Relaxed structures from a DFT study of the aqueous cleavage of the Si-N bond of Si(OH)3-NH2 (a cluster model of silicon nitride) by water; 1 further explicit water

They can include metastable forms and fragments. Learned potentials proposed many of the starting structures.

The reactants' complex (9 H, 1 N, 5 O and 1 Si atoms, singlet), relaxed in B3LYP-D4 in a continuum of water:
16
pbc="F F F"
O 0.274 1.583 0.438
Si -0.514 0.91 -0.819
O -1.989 0.279 -0.468
O -0.798 2.119 -1.9
N 0.38 -0.447 -1.384
O 0.684 -2.263 0.77
O 1.082 -0.092 2.386
H 0.574 0.995 1.185
H -2.724 0.889 -0.305
H -0.078 2.733 -2.111
H -0.028 -0.973 -2.158
H 1.367 -0.282 -1.588
H -0.16 -2.717 0.918
H 0.53 -1.684 -0.025
H 0.927 -0.953 1.92
H 0.474 -0.097 3.141

The products' complex (9 H, 1 N, 5 O and 1 Si atoms, singlet), relaxed in B3LYP-D4 in a continuum of water:
16
pbc="F F F"
O 1.047 -0.455 1.361
Si 1.103 -1.241 -0.053
O 2.567 -1.96 -0.254
O -0.004 -2.458 0.011
N -0.802 1.422 1.634
O 0.854 -0.271 -1.347
O -1.457 1.169 -1.442
H 0.332 0.278 1.498
H 3.349 -1.394 -0.341
H -0.147 -2.982 -0.791
H -1.556 1.186 2.284
H -1.224 1.541 0.708
H -0.438 2.334 1.921
H 0.016 0.252 -1.398
H -2.216 0.649 -1.749
H -1.422 1.931 -2.042

An intermediate (9 H, 1 N, 5 O and 1 Si atoms, singlet), relaxed in B3LYP-D4 in a continuum of water:
16
pbc="F F F"
O 1.226 -0.342 -1.304
Si 0.24 -0.465 0.05
O 0.413 1.196 0.566
O -1.42 -0.317 -0.11
N -0.038 -2.336 -0.535
O 0.895 -1.151 1.436
O -1.16 3.263 -0.257
H 1.568 0.549 -1.463
H 1.315 1.494 0.751
H -1.765 0.566 0.085
H -0.658 -2.847 0.1
H 0.841 -2.859 -0.577
H 1.134 -0.508 2.118
H -0.459 -2.387 -1.466
H -0.57 2.531 0.054
H -1.561 3.614 0.552
